Relaxed structures from a DFT study of Cl substituting for Al at the coincidence interface of RuAl(110) with Si-terminated 3C-SiC(111)

They can include metastable forms and reference structures, such as a clean host or a free molecule. Learned potentials proposed many of the starting structures, and made any amorphous part.

A periodic cell (Al77C80ClRu78Si80), relaxed in r2SCAN with the first 66 atoms held:
316
Lattice="-8.9482 8.4365 0 -5.9655 -12.6547 0 -0.5415 -0.1772 22.9711" pbc="T T T"
Si -8.289 -10.577 20.204
Si -5.266 -9.76 20.234
Si -10.53 -8.459 20.198
Si -4.512 -6.818 20.2
Si -12.781 -6.377 20.186
Si -9.772 -5.571 20.23
Si -6.78 -4.674 20.187
Si -14.988 -4.277 20.176
Si -3.815 -3.89 20.176
Si -11.979 -3.455 20.225
Si -9.026 -2.583 20.207
Si -6.049 -1.75 20.206
Si -3.044 -0.958 20.249
Si -11.249 -0.465 20.199
Si -8.294 0.38 20.213
Si -5.274 1.254 20.211
Si -10.504 2.497 20.154
Si -7.533 3.328 20.23
Si -9.776 5.386 20.202
Si -7.515 -7.658 20.253
C -7.003 -9.369 20.807
C -9.242 -7.257 20.842
C -3.278 -5.556 20.793
C -11.516 -5.171 20.834
C -8.513 -4.281 20.769
C -5.529 -3.414 20.829
C -2.553 -2.675 20.818
C -10.742 -2.168 20.755
C -12.961 -0.067 20.777
C -10.011 0.809 20.804
C -7.011 1.589 20.839
C -9.258 3.713 20.79
C -6.299 4.602 20.774
C -8.579 6.693 20.828
C -6.235 -6.356 20.936
C -13.73 -3.068 20.883
C -7.768 -1.312 20.882
C -4.812 -0.457 20.858
C -1.851 0.372 20.894
C -4.04 2.533 20.858
Ru -6.372 -0.106 22.499
Ru -6.388 -4.475 22.636
Ru -15.377 -4.432 22.608
Ru -3.488 -0.151 22.619
Ru -9.481 -8.559 22.699
Ru -6.478 -8.618 22.744
Ru -3.326 -4.41 22.695
Ru -9.369 -4.341 22.678
Ru -9.439 -0.077 22.74
Al -11.008 1.851 22.734
Al -10.937 -6.439 22.801
Ru -12.351 -4.352 22.76
Al -4.968 -2.362 22.795
Al -2.024 -2.256 22.817
Al -10.909 -2.214 22.808
Al -7.884 -2.237 22.832
Al -7.847 1.945 22.787
Ru -6.439 4.141 22.818
Al -7.944 6.161 22.79
Al -7.885 -10.7 22.891
Al -7.975 -6.51 22.857
Al -4.991 -6.472 22.894
Al -13.923 -2.303 22.874
Ru -12.575 -0.149 22.872
Al -4.851 2.02 22.853
Ru -9.382 3.953 22.886
Al -7.352 -4.184 1.821
Al -4.365 -4.205 1.827
Ru -5.862 -2.085 1.83
Al -4.4 0.02 1.847
Ru -8.88 2.178 1.823
Ru -8.865 6.32 1.835
Ru -5.887 -10.548 1.909
Al -10.304 -8.412 1.905
Al -7.398 -8.411 1.86
Ru -11.844 -6.306 1.896
Ru -8.883 -6.272 1.885
Ru -5.899 -6.305 1.925
Al -13.337 -4.204 1.899
Al -10.389 -4.171 1.902
Ru -11.856 -2.06 1.883
Ru -8.853 -2.085 1.851
Ru -2.912 -2.065 1.857
Al -10.311 0.019 1.905
Al -7.353 0.028 1.856
Al -1.377 0 1.884
Ru -11.843 2.102 1.897
Ru -5.861 2.129 1.853
Ru -2.878 2.097 1.902
Al -10.426 4.253 1.948
Al -4.455 -8.422 1.984
Al -7.33 4.246 1.988
Ru -8.845 -4.189 3.949
Ru -5.847 -4.196 3.941
Al -7.334 -10.545 4.026
Ru -8.83 -8.426 3.985
Ru -5.885 -8.425 4.018
Al -10.347 -6.308 4.002
Al -7.372 -6.303 3.994
Al -4.349 -6.315 4.011
Ru -14.807 -4.217 3.987
Ru -11.838 -4.202 3.997
Ru -2.896 -4.201 3.991
Al -13.317 -2.089 4.029
Al -10.346 -2.082 3.977
Al -7.346 -2.082 3.959
Al -4.349 -2.085 3.982
Al -1.385 -2.097 3.994
Ru -11.817 0.027 4.014
Ru -8.835 0.032 3.973
Ru -5.856 0.021 3.954
Ru -2.87 0.011 3.983
Al -10.32 2.132 4.014
Al -7.376 2.133 3.979
Al -4.366 2.122 4.002
Ru -8.853 4.237 4.002
Ru -5.844 4.231 4
Al -7.36 6.335 4.004
Al -7.343 -4.199 6.005
Ru -5.833 -10.546 6.15
Al -10.314 -8.425 6.089
Al -7.335 -8.439 6.103
Al -4.344 -8.431 6.107
Ru -11.82 -6.301 6.122
Ru -8.829 -6.317 6.077
Ru -5.83 -6.323 6.08
Al -13.322 -4.204 6.092
Al -10.292 -4.202 6.058
Al -4.341 -4.203 6.083
Ru -11.792 -2.089 6.139
Ru -8.845 -2.075 6.059
Ru -5.821 -2.09 6.051
Ru -2.833 -2.102 6.14
Al -10.307 0.036 6.106
Al -7.332 0.022 6.069
Al -4.342 0.012 6.066
Al -1.366 0.005 6.105
Ru -11.799 2.137 6.142
Ru -5.868 2.127 6.079
Ru -2.848 2.108 6.103
Al -10.307 4.226 6.097
Al -7.33 4.238 6.092
Ru -8.829 6.33 6.146
Ru -8.82 2.136 6.159
Al -7.312 -2.081 8.048
Al -7.312 -6.337 8.122
Ru -11.78 -4.198 8.147
Ru -8.777 -4.189 8.111
Ru -5.839 -4.218 8.088
Al -4.372 2.131 8.068
Al -7.334 -10.563 8.233
Ru -8.804 -8.425 8.188
Ru -5.826 -8.442 8.2
Al -10.253 -6.288 8.189
Al -4.351 -6.329 8.229
Ru -14.787 -4.24 8.235
Ru -2.792 -4.195 8.219
Al -10.282 -2.073 8.243
Al -4.335 -2.136 8.2
Ru -8.78 0.009 8.217
Ru -5.797 -0.001 8.158
Ru -2.865 -0.037 8.235
Ru -11.776 0.051 8.232
Ru -8.78 4.262 8.249
Ru -5.826 4.274 8.208
Al -13.25 -2.087 8.265
Al -1.343 -2.098 8.338
Al -10.263 2.118 8.319
Al -7.283 2.136 8.263
Al -7.312 6.368 8.305
Al -4.349 -4.265 10.062
Al -10.275 -4.142 10.129
Al -7.351 -8.552 10.217
Al -4.348 -8.493 10.249
Al -10.239 -8.281 10.184
Al -13.186 -4.128 10.168
Ru -5.966 -2.171 10.211
Al -10.239 -0.003 10.234
Al -7.199 0.049 10.198
Al -1.432 0.043 10.246
Al -10.196 4.175 10.223
Al -7.266 4.258 10.232
Ru -8.676 -6.191 10.342
Ru -8.66 -2.218 10.319
Al -4.4 -0.192 10.263
Ru -5.574 2.114 10.334
Ru -2.988 2.084 10.308
Ru -5.817 -10.568 10.351
Ru -5.805 -6.447 10.392
Ru -11.71 -6.27 10.426
Ru -11.73 -2.078 10.451
Ru -11.804 2.149 10.519
Ru -8.669 2.068 10.53
Cl -7.184 -4.258 10.829
Ru -8.75 6.533 10.786
Ru -2.85 -2.324 10.861
Si -4.658 -6.765 12.537
Si -10.483 2.419 12.526
Si -8.353 -10.523 12.601
Si -5.422 -9.744 12.577
Si -7.663 -7.533 12.626
Si -12.785 -6.409 12.575
Si -9.803 -5.569 12.569
Si -15.042 -4.194 12.626
Si -3.909 -3.781 12.64
Si -12.047 -3.295 12.606
Si -6.106 -1.654 12.566
Si -11.386 -0.54 12.627
Si -8.367 0.509 12.64
Si -5.383 1.324 12.637
Si -7.668 3.237 12.625
Si -10.63 -8.521 12.699
Si -9.143 -2.512 12.663
Si -3.151 -0.78 12.702
Si -9.854 5.432 12.658
Si -6.899 -4.594 12.949
C -3.366 -5.51 13.134
C -11.561 -5.069 13.177
C -2.635 -2.525 13.216
C -7.843 -1.243 13.245
C -13.115 -0.023 13.238
C -8.573 6.717 13.179
C -7.126 -9.25 13.271
C -9.386 -7.232 13.326
C -6.384 -6.312 13.293
C -8.646 -4.227 13.347
C -5.609 -3.351 13.318
C -13.796 -2.974 13.294
C -4.878 -0.396 13.283
C -1.86 0.429 13.281
C -10.12 0.757 13.297
C -9.375 3.755 13.294
C -6.407 4.558 13.273
C -10.815 -2.141 13.408
C -7.089 1.65 13.395
C -4.104 2.497 13.377
Si -3.353 -5.534 15.102
Si -11.562 -5.097 15.126
Si -13.073 -0.035 15.138
Si -8.575 6.704 15.136
Si -7.101 -9.286 15.163
Si -9.342 -7.217 15.199
Si -6.348 -6.361 15.198
Si -8.619 -4.244 15.219
Si -5.591 -3.383 15.201
Si -13.8 -2.978 15.167
Si -2.626 -2.551 15.163
Si -10.817 -2.141 15.239
Si -7.835 -1.276 15.16
Si -4.858 -0.421 15.175
Si -1.861 0.411 15.174
Si -10.083 0.786 15.17
Si -7.083 1.657 15.225
Si -4.096 2.502 15.227
Si -9.344 3.752 15.166
Si -6.362 4.584 15.165
C -6.583 -10.987 15.79
C -8.812 -8.889 15.842
C -5.84 -8.049 15.805
C -11.082 -6.786 15.781
C -8.086 -5.944 15.816
C -5.078 -5.097 15.765
C -13.302 -4.688 15.755
C -10.336 -3.847 15.839
C -7.332 -2.98 15.799
C -4.339 -2.122 15.793
C -12.561 -1.719 15.806
C -1.36 -1.306 15.759
C -9.554 -0.884 15.822
C -6.578 -0.038 15.829
C -3.587 0.801 15.827
C -11.818 1.225 15.762
C -8.836 2.064 15.8
C -5.835 2.919 15.835
C -11.081 4.183 15.751
C -8.092 5.016 15.777
Si -6.567 -10.994 17.681
Si -8.797 -8.885 17.718
Si -5.813 -8.063 17.701
Si -11.057 -6.79 17.68
Si -8.057 -5.954 17.705
Si -5.063 -5.112 17.664
Si -13.283 -4.687 17.664
Si -10.306 -3.849 17.719
Si -7.311 -2.989 17.689
Si -4.326 -2.146 17.692
Si -12.532 -1.728 17.693
Si -1.348 -1.319 17.68
Si -9.542 -0.882 17.694
Si -6.563 -0.034 17.708
Si -3.576 0.803 17.709
Si -11.792 1.214 17.661
Si -8.805 2.059 17.682
Si -5.817 2.924 17.702
Si -11.054 4.17 17.66
Si -8.068 5.006 17.678
C -8.293 -10.593 18.325
C -5.307 -9.764 18.324
C -10.534 -8.469 18.306
C -7.53 -7.629 18.347
C -4.568 -6.795 18.304
C -12.798 -6.375 18.293
C -9.796 -5.545 18.33
C -6.791 -4.692 18.294
C -15.024 -4.262 18.288
C -3.83 -3.844 18.283
C -12.044 -3.435 18.317
C -9.031 -2.579 18.315
C -6.054 -1.73 18.321
C -3.078 -0.897 18.34
C -11.274 -0.468 18.289
C -8.293 0.372 18.322
C -5.302 1.231 18.328
C -10.543 2.476 18.27
C -7.552 3.312 18.314
C -9.798 5.424 18.289

A periodic cell (Al77C80ClRu78Si80), relaxed in r2SCAN with the first 66 atoms held:
316
Lattice="-8.9482 8.4365 0 -5.9655 -12.6547 0 -0.5415 -0.1772 22.9711" pbc="T T T"
Si -8.289 -10.577 20.204
Si -5.266 -9.76 20.234
Si -10.53 -8.459 20.198
Si -4.512 -6.818 20.2
Si -12.781 -6.377 20.186
Si -9.772 -5.571 20.23
Si -6.78 -4.674 20.187
Si -14.988 -4.277 20.176
Si -3.815 -3.89 20.176
Si -11.979 -3.455 20.225
Si -9.026 -2.583 20.207
Si -6.049 -1.75 20.206
Si -3.044 -0.958 20.249
Si -11.249 -0.465 20.199
Si -8.294 0.38 20.213
Si -5.274 1.254 20.211
Si -10.504 2.497 20.154
Si -7.533 3.328 20.23
Si -9.776 5.386 20.202
Si -7.515 -7.658 20.253
C -7.003 -9.369 20.807
C -9.242 -7.257 20.842
C -3.278 -5.556 20.793
C -11.516 -5.171 20.834
C -8.513 -4.281 20.769
C -5.529 -3.414 20.829
C -2.553 -2.675 20.818
C -10.742 -2.168 20.755
C -12.961 -0.067 20.777
C -10.011 0.809 20.804
C -7.011 1.589 20.839
C -9.258 3.713 20.79
C -6.299 4.602 20.774
C -8.579 6.693 20.828
C -6.235 -6.356 20.936
C -13.73 -3.068 20.883
C -7.768 -1.312 20.882
C -4.812 -0.457 20.858
C -1.851 0.372 20.894
C -4.04 2.533 20.858
Ru -6.372 -0.106 22.499
Ru -6.388 -4.475 22.636
Ru -15.377 -4.432 22.608
Ru -3.488 -0.151 22.619
Ru -9.481 -8.559 22.699
Ru -6.478 -8.618 22.744
Ru -3.326 -4.41 22.695
Ru -9.369 -4.341 22.678
Ru -9.439 -0.077 22.74
Al -11.008 1.851 22.734
Al -10.937 -6.439 22.801
Ru -12.351 -4.352 22.76
Al -4.968 -2.362 22.795
Al -2.024 -2.256 22.817
Al -10.909 -2.214 22.808
Al -7.884 -2.237 22.832
Al -7.847 1.945 22.787
Ru -6.439 4.141 22.818
Al -7.944 6.161 22.79
Al -7.885 -10.7 22.891
Al -7.975 -6.51 22.857
Al -4.991 -6.472 22.894
Al -13.923 -2.303 22.874
Ru -12.575 -0.149 22.872
Al -4.851 2.02 22.853
Ru -9.382 3.953 22.886
Al -7.368 -4.186 1.83
Al -4.387 -4.205 1.838
Ru -5.878 -2.087 1.837
Ru -8.897 2.177 1.823
Ru -8.885 6.319 1.837
Ru -5.903 -10.549 1.908
Al -10.32 -8.413 1.905
Al -7.412 -8.411 1.864
Ru -11.859 -6.305 1.896
Ru -8.897 -6.273 1.889
Ru -5.916 -6.305 1.929
Al -13.36 -4.204 1.902
Al -10.402 -4.173 1.91
Ru -11.869 -2.061 1.887
Ru -8.867 -2.088 1.859
Ru -2.93 -2.065 1.865
Al -10.328 0.019 1.904
Al -7.371 0.027 1.858
Al -4.418 0.018 1.854
Al -1.394 0 1.89
Ru -11.864 2.103 1.903
Ru -5.877 2.125 1.855
Ru -2.894 2.094 1.904
Al -4.476 -8.421 1.984
Al -7.35 4.245 1.99
Al -10.451 4.252 1.955
Al -7.371 -10.544 4.032
Ru -8.863 -8.429 3.986
Ru -5.918 -8.429 4.022
Al -10.368 -6.31 4.005
Al -7.395 -6.306 4.01
Al -4.404 -6.314 4.035
Ru -14.844 -4.213 4
Ru -11.875 -4.205 3.999
Ru -8.875 -4.188 3.968
Ru -5.888 -4.193 3.959
Ru -2.939 -4.199 4.007
Al -13.348 -2.089 4.023
Al -10.381 -2.082 3.995
Al -7.379 -2.084 3.984
Al -4.394 -2.085 4.004
Al -1.425 -2.097 4.011
Ru -11.856 0.029 4.013
Ru -8.871 0.031 3.974
Ru -5.894 0.016 3.961
Ru -2.903 0.007 3.992
Al -10.364 2.134 4.01
Al -7.404 2.132 3.984
Al -4.404 2.118 4.003
Ru -8.897 4.238 4.006
Ru -5.878 4.229 3.998
Al -7.405 6.334 3.994
Al -7.39 -4.194 6.05
Ru -5.871 -10.538 6.148
Al -10.362 -8.425 6.074
Al -7.379 -8.427 6.102
Al -4.403 -8.41 6.111
Ru -11.879 -6.309 6.096
Ru -8.864 -6.307 6.098
Ru -5.9 -6.311 6.139
Al -13.366 -4.199 6.11
Al -10.375 -4.198 6.061
Al -4.401 -4.206 6.11
Ru -11.865 -2.079 6.147
Ru -8.897 -2.085 6.088
Ru -5.881 -2.107 6.099
Al -10.372 0.026 6.1
Al -7.383 0.014 6.079
Al -4.395 0.004 6.072
Al -1.416 0.004 6.129
Ru -11.852 2.141 6.147
Ru -8.889 2.134 6.142
Ru -5.907 2.119 6.095
Ru -2.91 2.097 6.11
Al -10.378 4.242 6.12
Al -7.397 4.231 6.07
Ru -2.907 -2.093 6.163
Ru -8.874 6.351 6.151
Al -7.36 -10.442 8.128
Al -10.358 -6.312 8.14
Ru -8.897 -4.207 8.136
Al -7.408 -2.095 8.119
Al -4.425 2.105 8.143
Ru -8.876 -8.42 8.166
Ru -5.94 -4.252 8.184
Ru -11.864 -4.205 8.178
Al -10.389 -2.063 8.239
Ru -8.877 0.033 8.194
Ru -5.841 -0.023 8.156
Ru -11.871 0.076 8.245
Al -7.357 2.106 8.239
Ru -8.85 4.223 8.226
Ru -5.911 4.243 8.159
Ru -5.879 -8.376 8.255
Al -7.418 -6.331 8.27
Al -4.411 -6.302 8.285
Ru -14.891 -4.27 8.328
Ru -2.914 -4.223 8.277
Al -4.389 -2.155 8.257
Al -1.41 -2.187 8.31
Al -13.325 -2.084 8.286
Ru -2.892 -0.07 8.33
Al -10.354 2.132 8.321
Al -7.381 6.34 8.276
Al -10.374 -8.485 10.122
Cl -1.423 0.333 10.077
Al -7.418 -8.49 10.195
Al -13.202 -4.2 10.249
Al -7.525 -4.229 10.181
Al -4.554 -4.237 10.165
Al -10.318 -4.092 10.195
Al -7.291 0.028 10.18
Al -10.395 0.067 10.236
Al -10.236 4.171 10.223
Al -7.341 4.233 10.211
Al -4.413 -8.426 10.288
Ru -8.836 -2.062 10.295
Ru -6.012 -2.141 10.256
Al -4.504 -0.152 10.332
Ru -5.758 2.076 10.336
Ru -2.88 2.074 10.273
Ru -5.847 -10.602 10.395
Ru -11.753 -6.339 10.351
Ru -9.046 -6.309 10.37
Ru -11.82 -2.06 10.461
Ru -8.764 2.046 10.533
Ru -11.964 2.224 10.654
Ru -8.767 6.305 10.668
Ru -6.079 -6.309 10.826
Ru -2.956 -2.431 10.869
Si -12.747 -6.378 12.539
Si -10.403 2.407 12.541
Si -8.353 -10.494 12.603
Si -5.375 -9.774 12.601
Si -4.516 -6.829 12.617
Si -9.76 -5.505 12.583
Si -14.961 -4.128 12.614
Si -12 -3.286 12.641
Si -9.044 -2.534 12.629
Si -6.07 -1.66 12.577
Si -11.323 -0.582 12.644
Si -5.369 1.329 12.626
Si -7.616 3.252 12.625
Si -9.804 5.436 12.636
Si -10.598 -8.472 12.68
Si -7.596 -7.571 12.656
Si -6.792 -4.624 12.679
Si -3.857 -3.794 12.661
Si -3.118 -0.783 12.663
Si -8.339 0.483 12.657
C -3.285 -5.517 13.142
C -8.535 6.753 13.137
C -6.291 -6.345 13.207
C -11.518 -5.058 13.203
C -2.583 -2.521 13.2
C -1.818 0.442 13.222
C -7.085 -9.265 13.288
C -9.325 -7.202 13.29
C -8.529 -4.238 13.285
C -5.558 -3.373 13.294
C -7.793 -1.247 13.269
C -4.839 -0.388 13.281
C -13.05 -0.075 13.277
C -10.083 0.742 13.313
C -4.093 2.529 13.348
C -9.324 3.763 13.3
C -6.368 4.589 13.264
C -13.729 -2.961 13.361
C -10.728 -2.165 13.414
C -7.07 1.652 13.392
Si -3.301 -5.54 15.11
Si -11.524 -5.088 15.127
Si -2.598 -2.547 15.143
Si -1.829 0.416 15.139
Si -8.544 6.717 15.115
Si -7.067 -9.293 15.172
Si -9.298 -7.205 15.183
Si -6.291 -6.367 15.157
Si -8.537 -4.244 15.17
Si -5.563 -3.392 15.17
Si -13.755 -2.976 15.203
Si -10.761 -2.151 15.239
Si -7.796 -1.275 15.167
Si -4.827 -0.418 15.167
Si -13.026 -0.057 15.166
Si -10.046 0.779 15.182
Si -7.057 1.659 15.224
Si -4.075 2.515 15.209
Si -9.306 3.756 15.166
Si -6.329 4.598 15.156
C -5.039 -5.106 15.738
C -1.334 -1.299 15.741
C -11.046 4.188 15.747
C -6.554 -10.991 15.794
C -8.785 -8.883 15.831
C -5.803 -8.051 15.796
C -11.039 -6.782 15.773
C -8.026 -5.947 15.779
C -13.267 -4.691 15.769
C -10.27 -3.858 15.822
C -7.287 -2.98 15.794
C -4.313 -2.125 15.778
C -12.507 -1.728 15.832
C -9.515 -0.886 15.835
C -6.545 -0.032 15.832
C -3.556 0.812 15.806
C -11.782 1.219 15.772
C -8.808 2.067 15.805
C -5.811 2.927 15.826
C -8.06 5.027 15.769
Si -6.55 -10.997 17.683
Si -8.781 -8.884 17.712
Si -5.793 -8.063 17.699
Si -11.032 -6.791 17.674
Si -8.026 -5.956 17.688
Si -5.043 -5.115 17.653
Si -13.261 -4.691 17.668
Si -10.27 -3.853 17.707
Si -7.287 -2.989 17.682
Si -4.31 -2.146 17.68
Si -12.502 -1.732 17.705
Si -1.332 -1.315 17.668
Si -9.518 -0.883 17.7
Si -6.543 -0.032 17.708
Si -3.558 0.807 17.697
Si -11.769 1.213 17.668
Si -8.786 2.061 17.685
Si -5.8 2.927 17.697
Si -11.035 4.174 17.656
Si -8.049 5.011 17.673
C -8.278 -10.591 18.323
C -5.288 -9.766 18.322
C -10.517 -8.469 18.305
C -7.512 -7.63 18.341
C -4.55 -6.796 18.302
C -12.776 -6.377 18.294
C -9.768 -5.549 18.321
C -6.771 -4.694 18.288
C -15.007 -4.263 18.289
C -3.815 -3.845 18.276
C -12.016 -3.441 18.316
C -9.007 -2.58 18.316
C -6.036 -1.729 18.32
C -3.063 -0.895 18.331
C -11.252 -0.467 18.298
C -8.275 0.374 18.325
C -5.284 1.234 18.325
C -10.526 2.479 18.272
C -7.536 3.315 18.313
C -9.782 5.428 18.286
